Relaxed point defects in SrAl2S4 (Fddd)

Each is one defect in a periodic cell, named by the atoms that it adds and removes. Nearby atoms may have rearranged, and its site needn't be the most stable one. Unless it was free, the lattice is the bulk crystal's, which may come from another functional.

Cl in place of one S atom (Al16ClS31Sr8, charge -3), relaxed in HSE06:
56
Lattice="-6.0877 10.275 0 -6.0877 -10.275 0 -6.0877 0 10.5216" pbc="T T T"
Al -7.604 0.28 0.026
Al -1.048 1.12 0.031
S -5.976 7.133 0.034
S -8.98 -1.516 0.07
Al -11.164 -1.065 0.063
S -3.237 1.58 0.066
S -5.951 3.644 0.067
Al -8.151 4.085 0.056
Al -4.536 5.411 0.053
S -9.083 -5.138 1.684
S -6.1 -0.065 1.69
S -12.185 0.057 1.743
S -9.198 5.271 1.673
Sr -10.556 2.603 2.665
Sr -7.714 7.839 2.681
Sr -7.616 -2.57 2.855
Sr -4.96 2.479 2.91
Cl -5.689 5.713 3.36
S -7.792 3.069 3.543
S -6.085 -5.19 3.574
S -3.047 0.088 3.605
S -9.131 0.019 3.744
S -9.399 -6.59 5.249
S -9.108 7.345 5.238
Al -7.166 -6.177 5.274
Al -10.842 -4.82 5.349
S -6.046 -2.254 5.343
S -12.313 -1.447 5.284
Al -4.361 -0.787 5.338
Al -13.741 0.311 5.298
S -12.311 2.029 5.259
Al -10.738 5.782 5.338
Al -10.117 -1.042 5.423
Al -8.05 1.396 5.353
S -9.348 -3.185 5.476
S -5.787 1.127 5.46
Al -8.544 3.975 5.525
S -12.536 -5.335 6.681
S -15.146 0.037 7.035
S -12.237 5.058 7.024
S -9.144 -0.043 7.128
Sr -10.774 -7.729 7.796
Sr -13.701 -2.592 7.769
Sr -10.562 2.555 7.806
Sr -7.569 -2.558 7.857
S -9.173 -5.132 8.824
S -9.174 5.167 8.84
S -6.094 -0.001 8.885
S -12.212 0.052 8.852
S -12.299 -7.087 10.482
Al -13.734 -5.375 10.5
Al -10.18 -3.975 10.473
S -12.373 -3.563 10.467
S -9.257 -1.912 10.493
Al -10.698 -0.212 10.502
S -15.129 1.998 10.504
